Relaxed point defects in Na3IO (Pm-3m)

Each is one defect in a periodic cell, named by the atoms that it adds and removes. Nearby atoms may have rearranged, and its site needn't be the most stable one. Unless it was free, the lattice is the bulk crystal's, which may come from another functional.

One interstitial H atom (HI10Na30O10, charge +1), loosely relaxed in r2SCAN:
51
Lattice="9.3342 -4.6671 0 4.6671 9.3342 0 0 4.6671 9.3342" pbc="T T T"
I 4.643 0.014 0.006
I 0.057 0.067 0.046
I 4.615 4.618 0.045
Na 7.004 6.972 0.045
Na 4.891 2.225 2.224
Na 2.247 4.911 2.219
O 6.981 -2.312 2.335
Na 9.237 -2.332 2.341
Na 7.065 -0.007 2.333
O 2.332 2.309 2.31
O 7.086 2.32 2.32
Na 9.358 2.419 2.339
O 11.677 2.433 2.317
Na 7.023 4.655 2.333
Na 11.647 4.713 2.336
Na 4.672 7.016 2.338
Na 9.337 6.988 2.34
O 6.995 6.964 2.356
Na 7.019 9.218 2.352
H 2.863 2.885 2.886
I 4.628 0.041 4.633
I 9.391 -0.04 4.633
I 4.547 4.542 4.552
Na 7.025 2.329 4.665
Na 11.665 2.371 4.657
I 9.33 4.681 4.681
Na 7.005 6.963 4.672
Na 11.652 7.015 4.674
I 4.694 9.359 4.65
Na 2.227 2.217 4.919
Na 7 0.014 6.983
Na 4.666 2.31 7.041
O 7.001 2.332 6.989
Na 9.337 2.339 6.966
Na 6.993 4.647 6.983
Na 2.326 4.658 7.007
Na 11.666 4.688 6.973
O 2.347 7.004 6.955
Na 4.67 6.991 6.965
O 6.993 6.968 6.989
Na 9.34 6.992 6.979
O 11.671 7.027 6.999
Na 6.995 9.29 7.081
O 6.979 11.64 7.106
Na 4.648 11.663 7.096
Na 2.345 7.012 9.209
Na 6.985 2.34 9.324
I 9.371 4.639 9.332
Na 7.078 6.975 9.309
Na 11.666 7.104 9.315
I 9.335 9.342 9.321

One interstitial H atom (HI10Na30O10, charge -1), loosely relaxed in r2SCAN:
51
Lattice="9.3342 -4.6671 0 4.6671 9.3342 0 0 4.6671 9.3342" pbc="T T T"
Na 7.028 -2.29 0.002
I 4.68 -0.006 0.004
Na 2.318 2.375 0.003
I 9.34 4.642 0.001
I 4.682 4.655 0.008
Na 7.025 6.988 0.021
I 4.68 9.332 0.09
Na 9.345 -2.179 2.344
Na 2.327 0.006 2.337
Na 7.211 -0.009 2.331
H 9.344 0.007 2.332
Na 9.343 2.111 2.34
O 2.379 2.302 2.338
Na 4.679 2.317 2.333
O 6.984 2.344 2.329
O 11.695 2.333 2.33
Na 2.146 4.648 2.337
Na 7.032 4.643 2.334
Na 11.677 4.654 2.327
Na 4.658 6.972 2.332
O 7.002 6.993 2.337
Na 9.348 7.005 2.331
O 11.647 6.974 2.332
I 9.337 4.639 4.586
I 4.677 -0.008 4.659
Na 7.023 2.276 4.666
Na 2.309 2.366 4.678
I 4.66 4.654 4.659
Na 2.311 6.949 4.664
Na 6.993 7.003 4.653
Na 11.724 7.038 4.662
I 4.677 9.345 4.672
I 9.342 -0.036 5.152
Na 6.971 4.662 6.931
Na 11.685 4.668 6.932
Na 9.333 7.017 6.916
Na 4.663 2.322 7.002
O 6.957 2.327 7.002
Na 9.332 2.338 7.008
O 2.383 7.006 7.003
Na 4.677 7.008 6.996
O 6.98 7.019 6.963
O 11.668 6.998 6.996
Na 7.011 9.334 6.995
O 7.024 11.644 7.038
Na 2.361 4.667 7.076
Na 11.656 9.331 7.074
Na 4.669 11.657 7.075
I 9.328 4.678 8.844
Na 7.039 6.956 9.324
Na 11.635 6.953 9.33

One interstitial H atom (HI10Na30O10, atomic moments summing to 0.3 μB), relaxed in r2SCAN:
51
Lattice="9.3342 -4.6671 0 4.6671 9.3342 0 0 4.6671 9.3342" pbc="T T T"
I 4.687 0.006 0.017
Na 7.078 2.331 0.001
I 4.66 4.651 0.004
I 9.35 4.693 0.002
Na 7.008 6.973 0.042
O 2.053 2.042 2.01
Na 9.192 -2.353 2.304
Na 7.046 0.005 2.343
Na 4.859 2.309 2.312
O 7.087 2.338 2.334
Na 9.364 2.402 2.345
O 11.682 2.415 2.331
Na 11.655 4.7 2.343
Na 2.333 4.855 2.317
Na 9.331 6.998 2.347
O 11.623 7.019 2.333
Na 6.99 9.179 2.32
Na 7.019 4.662 2.378
O 7.003 6.947 2.357
Na 4.676 7.002 2.363
H 2.602 2.596 2.625
I 9.33 0 4.666
Na 7.016 2.347 4.675
I 9.36 4.682 4.688
Na 2.37 7.026 4.665
Na 7.016 6.997 4.71
Na 11.656 7.023 4.681
I 9.33 9.318 4.67
I 4.683 9.366 4.684
I 4.81 4.805 4.799
Na 2.308 2.307 4.881
O 2.337 7.014 6.942
Na 7.004 0.01 6.982
O 7.015 2.339 7.002
Na 9.335 2.331 6.962
Na 4.685 2.357 7.02
Na 2.352 4.672 6.992
Na 7.005 4.681 7.003
Na 11.676 4.687 6.985
Na 4.694 7.01 6.987
O 7.035 7.022 7.039
Na 9.348 7.02 6.994
O 11.67 7.014 7.008
Na 7.015 9.328 7.071
Na 4.66 11.666 7.066
O 7.003 11.664 7.098
Na 2.321 6.985 9.163
Na 6.978 2.343 9.322
I 9.355 4.681 9.322
Na 11.675 7.067 9.328
I 13.981 9.33 9.309
